Relaxed structures from a DFT study of Ir substituting for Al at the Σ5 (310)[001] symmetric tilt grain boundary in CsCl-type IrAl

They can include metastable forms and reference structures, such as a clean host or a free molecule. Learned potentials proposed many of the starting structures, and made any amorphous part.

A periodic cell (Al77Ir79), relaxed in r2SCAN with the first 24 atoms held:
156
Lattice="8.9808 0 0 0 9.4666 0 0 0 25.6128" pbc="T T T"
Al 1.497 4.186 0
Al 4.49 4.186 0
Al 7.484 4.186 0
Ir 0 9.082 0
Ir 2.994 9.082 0
Ir 5.987 9.082 0
Al 1.497 1.358 1.299
Al 4.49 1.358 1.299
Al 7.484 1.358 1.299
Ir 0 6.044 1.29
Ir 2.994 6.044 1.29
Ir 5.987 6.044 1.29
Al 1.497 7.976 1.957
Al 4.49 7.976 1.957
Al 7.484 7.976 1.957
Al 1.497 7.976 23.656
Al 4.49 7.976 23.656
Al 7.484 7.976 23.656
Al 1.497 1.358 24.313
Al 4.49 1.358 24.313
Al 7.484 1.358 24.313
Ir 0 6.044 24.323
Ir 2.994 6.044 24.323
Ir 5.987 6.044 24.323
Ir 0.001 3.263 2.098
Ir 2.994 3.263 2.099
Ir 5.988 3.26 2.092
Ir 0.001 0.395 3.083
Ir 2.994 0.395 3.084
Ir 5.987 0.394 3.082
Al 1.497 5.179 3.087
Al 4.491 5.178 3.085
Al 7.484 5.178 3.085
Al 1.498 2.359 4.001
Al 4.492 2.357 4
Al 7.484 2.357 4
Ir 0.001 7.092 4.049
Ir 2.994 7.092 4.049
Ir 5.988 7.091 4.049
Ir 0 4.242 4.997
Ir 2.995 4.242 4.997
Ir 5.988 4.239 4.989
Al 1.498 8.958 4.985
Al 4.492 8.959 4.984
Al 7.484 8.959 4.984
Ir 0.001 1.406 5.907
Ir 2.994 1.406 5.908
Ir 5.988 1.405 5.907
Al 1.497 6.157 5.915
Al 4.493 6.159 5.911
Al 7.483 6.159 5.91
Al 1.498 3.305 6.893
Al 4.493 3.298 6.891
Al 7.484 3.298 6.891
Ir 0 8.059 6.9
Ir 2.996 8.059 6.9
Ir 5.988 8.059 6.904
Al 1.498 0.501 7.834
Al 4.488 0.499 7.839
Al 7.489 0.498 7.839
Ir 3.006 5.223 7.796
Ir 5.988 5.217 7.799
Ir 8.971 5.223 7.796
Ir 0 2.364 8.758
Ir 2.997 2.363 8.758
Ir 5.989 2.365 8.76
Al 1.498 7.116 8.787
Al 4.51 7.115 8.804
Al 7.467 7.115 8.804
Al 1.498 4.257 9.686
Al 4.505 4.265 9.71
Al 7.472 4.265 9.711
Ir 0.013 9.059 9.747
Ir 2.984 9.059 9.746
Ir 5.989 9.074 9.744
Ir 3.004 6.149 10.608
Ir 8.973 6.149 10.608
Ir 5.988 6.196 10.718
Al 1.499 1.471 10.889
Al 4.474 1.496 10.885
Al 7.504 1.495 10.884
Ir 0.02 3.449 11.512
Ir 2.978 3.45 11.512
Ir 5.989 3.431 11.521
Al 4.486 8.082 11.507
Al 7.492 8.082 11.507
Al 1.499 7.976 11.559
Ir 0.002 0.335 12.806
Ir 2.998 0.335 12.806
Ir 5.991 0.383 12.807
Al 4.411 5.276 12.808
Al 7.569 5.275 12.807
Ir 1.497 5.596 12.806
Ir 0.018 3.45 14.102
Ir 5.988 3.435 14.094
Ir 2.978 3.451 14.102
Al 1.498 7.978 14.056
Al 4.485 8.083 14.108
Al 7.492 8.083 14.108
Al 1.499 1.473 14.724
Al 4.474 1.497 14.728
Al 7.504 1.497 14.728
Ir 5.988 6.199 14.897
Ir 3.003 6.151 15.005
Ir 8.973 6.151 15.004
Al 1.498 4.258 15.927
Al 4.504 4.268 15.905
Al 7.472 4.267 15.905
Ir 0.013 9.062 15.868
Ir 2.983 9.062 15.868
Ir 5.989 9.077 15.87
Al 1.498 7.117 16.826
Al 4.51 7.116 16.81
Al 7.466 7.116 16.81
Ir -0.001 2.365 16.856
Ir 2.996 2.365 16.856
Ir 5.988 2.367 16.854
Al 1.498 0.502 17.78
Al 4.487 0.5 17.775
Al 7.489 0.5 17.776
Ir 3.006 5.225 17.817
Ir 5.988 5.219 17.815
Ir 8.971 5.225 17.817
Al 1.497 3.306 18.72
Al 4.492 3.3 18.722
Al 7.484 3.3 18.722
Ir 2.996 8.06 18.713
Ir 5.987 8.06 18.709
Ir 8.98 8.06 18.713
Ir 0.001 1.406 19.706
Ir 2.994 1.406 19.706
Ir 5.987 1.405 19.706
Al 1.497 6.157 19.698
Al 4.493 6.159 19.702
Al 7.483 6.159 19.703
Ir -0.001 4.242 20.616
Ir 2.994 4.242 20.616
Ir 5.987 4.239 20.623
Al 1.497 8.959 20.628
Al 4.491 8.959 20.628
Al 7.484 8.959 20.628
Al 1.497 2.36 21.612
Al 4.491 2.358 21.613
Al 7.484 2.358 21.613
Ir 0 7.092 21.564
Ir 2.993 7.092 21.564
Ir 5.987 7.091 21.563
Ir 0 0.394 22.529
Ir 2.994 0.394 22.529
Ir 5.987 0.393 22.53
Al 1.497 5.178 22.526
Al 4.491 5.178 22.528
Al 7.484 5.178 22.528
Ir 0 3.263 23.515
Ir 2.994 3.263 23.514
Ir 5.988 3.259 23.521

A periodic cell (Al77Ir79), relaxed in r2SCAN with the first 24 atoms held:
156
Lattice="8.9808 0 0 0 9.4666 0 0 0 25.6128" pbc="T T T"
Al 1.497 4.186 0
Al 4.49 4.186 0
Al 7.484 4.186 0
Ir 0 9.082 0
Ir 2.994 9.082 0
Ir 5.987 9.082 0
Al 1.497 1.358 1.299
Al 4.49 1.358 1.299
Al 7.484 1.358 1.299
Ir 0 6.044 1.29
Ir 2.994 6.044 1.29
Ir 5.987 6.044 1.29
Al 1.497 7.976 1.957
Al 4.49 7.976 1.957
Al 7.484 7.976 1.957
Al 1.497 7.976 23.656
Al 4.49 7.976 23.656
Al 7.484 7.976 23.656
Al 1.497 1.358 24.313
Al 4.49 1.358 24.313
Al 7.484 1.358 24.313
Ir 0 6.044 24.323
Ir 2.994 6.044 24.323
Ir 5.987 6.044 24.323
Ir -0.001 3.259 2.096
Ir 2.994 3.259 2.097
Ir 5.987 3.258 2.089
Ir 0 0.387 3.073
Ir 2.994 0.387 3.073
Ir 5.987 0.386 3.077
Al 1.497 5.173 3.085
Al 4.49 5.171 3.084
Al 7.485 5.171 3.084
Al 1.497 2.35 3.995
Al 4.494 2.35 3.995
Al 7.48 2.35 3.994
Ir 2.995 7.076 4.036
Ir 5.987 7.076 4.045
Ir 8.979 7.076 4.036
Ir 2.995 4.227 4.992
Ir 5.987 4.225 4.992
Ir 8.98 4.226 4.992
Al 1.497 8.936 4.973
Al 4.493 8.939 4.978
Al 7.481 8.939 4.978
Ir 2.998 1.391 5.885
Ir 5.987 1.387 5.902
Ir 8.976 1.391 5.884
Al 1.497 6.14 5.913
Al 4.49 6.137 5.913
Al 7.485 6.137 5.913
Al 1.497 3.282 6.889
Al 4.491 3.276 6.897
Al 7.484 3.276 6.897
Ir 3.004 8.028 6.857
Ir 5.988 8.029 6.9
Ir 8.971 8.028 6.856
Al 1.498 0.491 7.77
Al 4.501 0.473 7.833
Al 7.474 0.473 7.832
Ir 3.004 5.186 7.802
Ir 5.987 5.195 7.812
Ir 8.972 5.186 7.802
Ir 0.004 2.337 8.747
Ir 2.991 2.338 8.747
Ir 5.988 2.346 8.767
Al 1.498 7.059 8.773
Al 4.502 7.077 8.817
Al 7.472 7.076 8.817
Ir 0.029 8.995 9.605
Ir 2.965 8.996 9.607
Al 1.497 4.225 9.715
Al 4.5 4.261 9.739
Al 7.475 4.261 9.739
Ir 5.988 9.031 9.771
Ir 0.017 6.135 10.662
Ir 2.978 6.136 10.665
Al 4.467 1.445 10.842
Al 7.509 1.444 10.842
Ir 5.988 6.211 10.764
Al 1.497 1.341 10.903
Ir 0.009 3.36 11.511
Ir 2.985 3.36 11.511
Ir 5.988 3.393 11.531
Al 4.333 8.156 11.515
Al 7.643 8.156 11.514
Ir 1.495 8.122 11.691
Ir 5.989 0.425 12.822
Al 4.463 5.274 12.786
Al 7.514 5.273 12.786
Al 1.498 5.37 12.788
Ir 3.004 0.699 12.984
Ir 8.974 0.699 12.986
Al 1.5 8.201 14.045
Ir 3.006 3.463 14.103
Ir 5.989 3.476 14.1
Ir 8.972 3.463 14.104
Al 4.486 8.194 14.104
Al 7.493 8.195 14.104
Al 4.516 1.549 14.825
Al 7.462 1.55 14.825
Al 1.499 1.567 14.871
Ir 3.01 6.259 14.885
Ir 5.99 6.257 14.889
Ir 8.97 6.261 14.883
Al 1.499 4.354 15.873
Al 4.487 4.351 15.888
Al 7.492 4.352 15.888
Ir 0.008 9.096 15.913
Ir 2.99 9.095 15.914
Ir 5.989 9.109 15.904
Al 1.499 7.142 16.785
Al 4.489 7.14 16.796
Al 7.489 7.14 16.796
Ir 0.001 2.426 16.881
Ir 2.997 2.426 16.88
Ir 5.989 2.424 16.871
Al 1.498 0.542 17.801
Al 4.488 0.543 17.797
Al 7.49 0.542 17.797
Ir 0.005 5.26 17.81
Ir 2.992 5.259 17.811
Ir 5.989 5.261 17.804
Al 1.498 3.345 18.736
Al 4.494 3.346 18.736
Al 7.484 3.346 18.736
Ir 0.003 8.085 18.718
Ir 2.994 8.085 18.718
Ir 5.989 8.088 18.71
Ir 0.001 1.437 19.72
Ir 2.994 1.437 19.72
Ir 5.988 1.436 19.717
Al 1.498 6.186 19.701
Al 4.492 6.187 19.697
Al 7.485 6.187 19.697
Ir 0 4.265 20.628
Ir 2.994 4.265 20.628
Ir 5.987 4.267 20.626
Al 1.497 8.976 20.629
Al 4.491 8.976 20.626
Al 7.485 8.976 20.626
Al 1.497 2.377 21.623
Al 4.492 2.377 21.622
Al 7.484 2.377 21.622
Ir 0 7.108 21.568
Ir 2.994 7.108 21.567
Ir 5.987 7.108 21.566
Ir 0 0.404 22.533
Ir 2.994 0.404 22.533
Ir 5.987 0.403 22.533
Al 1.497 5.191 22.529
Al 4.491 5.191 22.528
Al 7.484 5.191 22.528
Ir 0.001 3.268 23.526
Ir 2.994 3.268 23.526
Ir 5.988 3.266 23.525

A periodic cell (Al77Ir79), relaxed in r2SCAN with the first 24 atoms held:
156
Lattice="8.9808 0 0 0 9.4666 0 0 0 25.6128" pbc="T T T"
Al 1.497 4.186 0
Al 4.49 4.186 0
Al 7.484 4.186 0
Ir 0 9.082 0
Ir 2.994 9.082 0
Ir 5.987 9.082 0
Al 1.497 1.358 1.299
Al 4.49 1.358 1.299
Al 7.484 1.358 1.299
Ir 0 6.044 1.29
Ir 2.994 6.044 1.29
Ir 5.987 6.044 1.29
Al 1.497 7.976 1.957
Al 4.49 7.976 1.957
Al 7.484 7.976 1.957
Al 1.497 7.976 23.656
Al 4.49 7.976 23.656
Al 7.484 7.976 23.656
Al 1.497 1.358 24.313
Al 4.49 1.358 24.313
Al 7.484 1.358 24.313
Ir 0 6.044 24.323
Ir 2.994 6.044 24.323
Ir 5.987 6.044 24.323
Ir 0.003 3.265 2.084
Ir 2.994 3.264 2.085
Ir 5.989 3.264 2.086
Ir 0.001 0.398 3.071
Ir 2.994 0.398 3.072
Ir 5.987 0.396 3.071
Al 1.497 5.182 3.084
Al 4.492 5.181 3.084
Al 7.483 5.181 3.084
Al 1.497 2.369 3.989
Al 4.493 2.37 3.987
Al 7.483 2.37 3.986
Ir 2.995 7.092 4.026
Ir 5.987 7.092 4.037
Ir 8.979 7.092 4.025
Ir 2.995 4.246 4.988
Ir 5.987 4.247 4.995
Ir 8.979 4.246 4.987
Al 1.497 8.954 4.971
Al 4.493 8.958 4.972
Al 7.482 8.958 4.971
Ir 2.999 1.42 5.876
Ir 5.988 1.419 5.882
Ir 8.976 1.42 5.876
Al 1.497 6.163 5.902
Al 4.494 6.161 5.906
Al 7.481 6.161 5.906
Ir 3.006 8.041 6.841
Ir 8.97 8.04 6.841
Al 1.498 3.318 6.891
Al 4.495 3.312 6.909
Al 7.481 3.312 6.909
Ir 5.988 8.062 6.882
Al 1.498 0.522 7.751
Al 4.509 0.528 7.792
Al 7.466 0.527 7.792
Ir 3 5.236 7.804
Ir 5.988 5.242 7.818
Ir 8.976 5.235 7.804
Ir 0.016 2.38 8.755
Ir 2.979 2.38 8.755
Ir 5.988 2.394 8.767
Al 1.497 7.108 8.786
Al 4.497 7.126 8.812
Al 7.479 7.125 8.812
Ir 0.003 9.061 9.56
Ir 2.991 9.061 9.561
Al 1.497 4.339 9.697
Al 4.488 4.32 9.745
Al 7.489 4.32 9.745
Ir 5.988 9.105 9.717
Ir 5.987 6.246 10.741
Ir 2.99 6.281 10.748
Ir 0.004 6.28 10.75
Al 4.366 1.477 10.903
Al 7.61 1.477 10.903
Ir 1.496 1.395 10.968
Ir 5.988 3.398 11.512
Ir 0.045 3.505 11.534
Ir 2.95 3.505 11.533
Al 4.441 8.216 11.492
Al 7.535 8.217 11.492
Al 1.497 8.317 11.473
Ir 5.989 0.429 12.844
Al 1.499 5.337 12.819
Al 4.508 5.288 12.804
Al 7.468 5.289 12.804
Ir 0.057 0.448 13.073
Ir 2.941 0.447 13.07
Ir 0.002 3.425 14.113
Ir 2.995 3.424 14.113
Ir 5.989 3.417 14.108
Al 1.499 8.09 14.132
Al 4.491 8.121 14.111
Al 7.487 8.122 14.111
Al 4.506 1.497 14.823
Al 7.471 1.498 14.824
Al 1.498 1.519 14.908
Ir 3 6.201 14.915
Ir 5.989 6.211 14.903
Ir 8.978 6.201 14.915
Al 1.499 4.295 15.901
Al 4.496 4.292 15.898
Al 7.481 4.292 15.899
Ir 3.006 9.05 15.945
Ir 5.989 9.061 15.922
Ir 8.972 9.05 15.946
Al 1.498 7.102 16.822
Al 4.494 7.099 16.818
Al 7.484 7.099 16.818
Ir 2.999 2.384 16.891
Ir 5.989 2.378 16.885
Ir 8.978 2.384 16.892
Al 1.498 0.503 17.815
Al 4.493 0.505 17.814
Al 7.484 0.505 17.814
Ir 0.001 5.221 17.818
Ir 2.996 5.222 17.818
Ir 5.989 5.223 17.816
Al 1.498 3.313 18.746
Al 4.494 3.313 18.748
Al 7.481 3.313 18.748
Ir 0 8.054 18.732
Ir 2.996 8.054 18.732
Ir 5.988 8.054 18.727
Ir 0.001 1.411 19.728
Ir 2.994 1.411 19.728
Ir 5.988 1.409 19.728
Al 1.497 6.16 19.708
Al 4.491 6.159 19.708
Al 7.485 6.159 19.708
Ir 0 4.245 20.634
Ir 2.994 4.245 20.634
Ir 5.987 4.245 20.633
Al 1.497 8.954 20.638
Al 4.491 8.955 20.638
Al 7.485 8.955 20.638
Al 1.498 2.361 21.627
Al 4.491 2.361 21.628
Al 7.483 2.361 21.628
Ir 0 7.091 21.572
Ir 2.994 7.092 21.572
Ir 5.987 7.09 21.571
Ir 0 0.393 22.538
Ir 2.993 0.393 22.538
Ir 5.987 0.392 22.538
Al 1.497 5.181 22.535
Al 4.491 5.179 22.535
Al 7.484 5.179 22.535
Ir 0 3.262 23.527
Ir 2.993 3.262 23.527
Ir 5.987 3.261 23.527

A periodic cell (Al77Ir79), relaxed in r2SCAN with the first 24 atoms held:
156
Lattice="8.9808 0 0 0 9.4666 0 0 0 25.6128" pbc="T T T"
Al 1.497 4.186 0
Al 4.49 4.186 0
Al 7.484 4.186 0
Ir 0 9.082 0
Ir 2.994 9.082 0
Ir 5.987 9.082 0
Al 1.497 1.358 1.299
Al 4.49 1.358 1.299
Al 7.484 1.358 1.299
Ir 0 6.044 1.29
Ir 2.994 6.044 1.29
Ir 5.987 6.044 1.29
Al 1.497 7.976 1.957
Al 4.49 7.976 1.957
Al 7.484 7.976 1.957
Al 1.497 7.976 23.656
Al 4.49 7.976 23.656
Al 7.484 7.976 23.656
Al 1.497 1.358 24.313
Al 4.49 1.358 24.313
Al 7.484 1.358 24.313
Ir 0 6.044 24.323
Ir 2.994 6.044 24.323
Ir 5.987 6.044 24.323
Ir 0.001 3.261 2.088
Ir 2.996 3.262 2.088
Ir 5.989 3.261 2.089
Ir 0.001 0.395 3.081
Ir 2.993 0.395 3.081
Ir 5.987 0.393 3.08
Al 1.497 5.175 3.081
Al 4.49 5.177 3.081
Al 7.485 5.177 3.081
Al 1.498 2.361 3.995
Al 4.489 2.357 3.992
Al 7.487 2.358 3.991
Ir 0.001 7.092 4.04
Ir 2.992 7.092 4.04
Ir 5.987 7.093 4.04
Ir -0.001 4.238 4.977
Ir 2.995 4.238 4.976
Ir 5.988 4.239 4.983
Al 1.497 8.955 4.985
Al 4.487 8.956 4.985
Al 7.489 8.956 4.985
Ir 0.004 1.411 5.901
Ir 2.991 1.411 5.901
Ir 5.988 1.407 5.895
Al 1.497 6.157 5.901
Al 4.5 6.166 5.894
Al 7.475 6.166 5.894
Al 1.497 3.312 6.914
Al 4.497 3.299 6.881
Al 7.478 3.299 6.882
Ir 0.004 8.054 6.897
Ir 2.991 8.054 6.897
Ir 5.988 8.058 6.896
Al 1.498 0.5 7.821
Al 4.491 0.502 7.812
Al 7.484 0.502 7.812
Ir 3.031 5.223 7.757
Ir 5.988 5.23 7.801
Ir 8.944 5.225 7.758
Ir 3.012 2.361 8.774
Ir 5.988 2.373 8.756
Ir 8.964 2.361 8.773
Al 1.498 7.032 8.847
Al 4.487 7.106 8.812
Al 7.487 7.106 8.811
Ir 1.497 4.348 9.733
Al 4.48 4.303 9.716
Al 7.495 4.303 9.716
Ir 0 9.06 9.715
Ir 2.995 9.06 9.714
Ir 5.988 9.073 9.713
Ir 5.986 6.216 10.713
Ir 3.043 6.226 10.798
Ir 8.932 6.227 10.792
Al 1.498 1.49 10.858
Al 4.498 1.477 10.86
Al 7.477 1.476 10.859
Ir 3.025 3.406 11.546
Ir 5.987 3.423 11.518
Ir 8.949 3.405 11.546
Al 1.498 8.145 11.517
Al 4.506 8.152 11.522
Al 7.471 8.151 11.522
Ir 0.002 0.408 12.849
Ir 2.997 0.408 12.849
Ir 5.99 0.39 12.847
Al 1.498 5.289 12.838
Al 4.502 5.285 12.831
Al 7.476 5.285 12.83
Ir 0.001 3.418 14.11
Ir 2.996 3.419 14.11
Ir 5.989 3.421 14.107
Al 1.498 8.118 14.12
Al 4.484 8.112 14.12
Al 7.493 8.112 14.12
Al 1.499 1.492 14.789
Al 4.494 1.492 14.788
Al 7.484 1.491 14.788
Ir 0.003 6.208 14.919
Ir 2.993 6.208 14.92
Ir 5.989 6.211 14.907
Al 1.498 4.294 15.911
Al 4.493 4.291 15.901
Al 7.485 4.291 15.901
Ir 0.002 9.074 15.91
Ir 2.995 9.074 15.91
Ir 5.989 9.072 15.905
Al 1.498 7.107 16.818
Al 4.492 7.107 16.816
Al 7.485 7.107 16.816
Ir 0.004 2.38 16.871
Ir 2.993 2.381 16.871
Ir 5.989 2.379 16.869
Al 1.498 0.512 17.806
Al 4.493 0.512 17.803
Al 7.484 0.512 17.803
Ir 0 5.224 17.814
Ir 2.996 5.224 17.814
Ir 5.989 5.226 17.809
Al 1.498 3.311 18.736
Al 4.492 3.311 18.734
Al 7.485 3.311 18.734
Ir 0.001 8.059 18.72
Ir 2.995 8.059 18.721
Ir 5.988 8.059 18.719
Ir 0 1.411 19.719
Ir 2.995 1.411 19.719
Ir 5.988 1.411 19.718
Al 1.497 6.159 19.704
Al 4.491 6.16 19.704
Al 7.484 6.16 19.704
Ir 0 4.245 20.627
Ir 2.994 4.245 20.627
Ir 5.987 4.245 20.625
Al 1.497 8.958 20.634
Al 4.491 8.958 20.634
Al 7.484 8.958 20.634
Al 1.497 2.362 21.622
Al 4.491 2.362 21.622
Al 7.484 2.362 21.622
Ir 0 7.091 21.568
Ir 2.994 7.091 21.568
Ir 5.987 7.091 21.568
Ir 0 0.393 22.535
Ir 2.994 0.393 22.534
Ir 5.987 0.393 22.534
Al 1.497 5.178 22.532
Al 4.491 5.179 22.532
Al 7.484 5.179 22.532
Ir 0 3.261 23.524
Ir 2.994 3.261 23.524
Ir 5.987 3.261 23.523

A slab (Al77Ir79), relaxed in r2SCAN with the first 24 atoms held:
156
Lattice="8.9808 0 0 0 9.4666 0 0 0 38.58" pbc="T T F"
Al 1.499 7.913 16.852
Al 4.492 7.913 16.852
Al 7.486 7.913 16.852
Al 1.499 1.309 17.515
Al 4.492 1.309 17.515
Al 7.486 1.309 17.515
Ir 0.002 5.98 17.542
Ir 2.995 5.98 17.542
Ir 5.989 5.98 17.542
Al 1.499 4.112 18.808
Al 4.492 4.112 18.808
Al 7.486 4.112 18.808
Ir 0.002 9.014 18.815
Ir 2.995 9.014 18.815
Ir 5.989 9.014 18.815
Al 1.499 1.297 20.113
Al 4.492 1.297 20.113
Al 7.486 1.297 20.113
Ir 0.002 5.979 20.097
Ir 2.995 5.979 20.097
Ir 5.989 5.979 20.097
Al 1.499 7.908 20.777
Al 4.492 7.908 20.777
Al 7.486 7.908 20.777
Ir 1.5 5.152 6.272
Al 4.282 5.096 6.4
Al 7.7 5.096 6.4
Ir 5.993 3.305 7.293
Ir 0.053 3.237 7.391
Ir 2.951 3.234 7.39
Al 4.498 1.33 8.036
Al 7.484 1.331 8.035
Al 1.499 1.279 8.093
Ir 5.991 6.131 8.109
Ir 0.054 6.131 8.241
Ir 2.948 6.13 8.242
Al 1.501 4.246 9.148
Al 4.505 4.272 9.08
Al 7.476 4.273 9.081
Ir 3.008 8.977 9.123
Ir 5.99 9.022 9.1
Ir 8.97 8.976 9.123
Al 4.529 7.103 9.943
Al 7.451 7.102 9.944
Al 1.5 7.117 10.025
Ir 3.006 2.317 10.106
Ir 5.991 2.348 10.081
Ir 8.975 2.317 10.106
Al 1.499 0.408 10.934
Al 4.499 0.411 10.932
Al 7.481 0.412 10.933
Ir 3.008 5.191 11.04
Ir 5.99 5.184 11.018
Ir 8.973 5.191 11.039
Al 1.5 3.263 11.927
Al 4.494 3.263 11.926
Al 7.486 3.263 11.925
Ir 3.003 7.991 11.968
Ir 5.989 7.987 11.957
Ir 8.976 7.991 11.968
Ir 0.001 1.347 12.91
Ir 2.998 1.347 12.909
Ir 5.99 1.349 12.901
Al 1.499 6.109 12.907
Al 4.497 6.109 12.905
Al 7.482 6.109 12.905
Ir 0.002 4.191 13.831
Ir 2.997 4.191 13.831
Ir 5.99 4.189 13.833
Al 1.499 8.906 13.828
Al 4.495 8.907 13.831
Al 7.484 8.907 13.831
Al 1.499 2.296 14.799
Al 4.493 2.298 14.8
Al 7.486 2.298 14.8
Ir 0.001 7.036 14.795
Ir 2.996 7.036 14.795
Ir 5.989 7.036 14.795
Ir 0.002 0.338 15.745
Ir 2.995 0.338 15.744
Ir 5.989 0.34 15.742
Al 1.499 5.127 15.732
Al 4.494 5.125 15.733
Al 7.485 5.125 15.733
Ir 0.004 3.21 16.711
Ir 2.994 3.21 16.71
Ir 5.989 3.207 16.717
Ir 0.002 3.203 20.903
Ir 2.996 3.204 20.903
Ir 5.989 3.203 20.905
Ir 0.002 0.331 21.889
Ir 2.996 0.331 21.89
Ir 5.989 0.331 21.89
Al 1.499 5.121 21.896
Al 4.493 5.121 21.896
Al 7.486 5.121 21.896
Al 1.499 2.296 22.81
Al 4.493 2.296 22.811
Al 7.486 2.296 22.811
Ir 0.002 7.03 22.853
Ir 2.996 7.03 22.853
Ir 5.989 7.03 22.853
Ir 0.002 4.183 23.788
Ir 2.996 4.183 23.788
Ir 5.989 4.184 23.79
Al 1.499 8.891 23.808
Al 4.493 8.891 23.808
Al 7.486 8.891 23.808
Ir 0.002 1.347 24.708
Ir 2.996 1.347 24.708
Ir 5.989 1.347 24.709
Al 1.499 6.098 24.734
Al 4.493 6.099 24.734
Al 7.486 6.099 24.734
Al 1.499 3.261 25.683
Al 4.493 3.261 25.683
Al 7.486 3.261 25.683
Ir 0.002 7.982 25.703
Ir 2.996 7.982 25.703
Ir 5.989 7.982 25.703
Ir 0.003 5.151 26.605
Ir 2.996 5.151 26.605
Ir 5.99 5.151 26.605
Al 1.5 0.422 26.651
Al 4.493 0.422 26.651
Al 7.487 0.422 26.651
Ir 0.003 2.34 27.537
Ir 2.997 2.34 27.537
Ir 5.99 2.34 27.537
Al 1.5 7.04 27.66
Al 4.493 7.04 27.66
Al 7.487 7.04 27.66
Ir 0.003 8.967 28.494
Ir 2.997 8.967 28.494
Ir 5.99 8.967 28.494
Al 1.5 4.286 28.592
Al 4.493 4.286 28.592
Al 7.487 4.286 28.592
Al 1.5 1.416 29.471
Al 4.493 1.416 29.471
Al 7.487 1.416 29.471
Ir 0.002 6.163 29.474
Ir 2.995 6.163 29.474
Ir 5.989 6.163 29.474
Ir 0.003 3.306 30.368
Ir 2.997 3.306 30.368
Ir 5.99 3.306 30.368
Al 1.5 7.923 30.558
Al 4.494 7.923 30.558
Al 7.487 7.923 30.558
Ir 0.004 0.408 31.244
Ir 2.997 0.408 31.244
Ir 5.991 0.408 31.244
Al 1.5 2.237 32.082
Al 4.494 2.237 32.082
Al 7.488 2.237 32.082
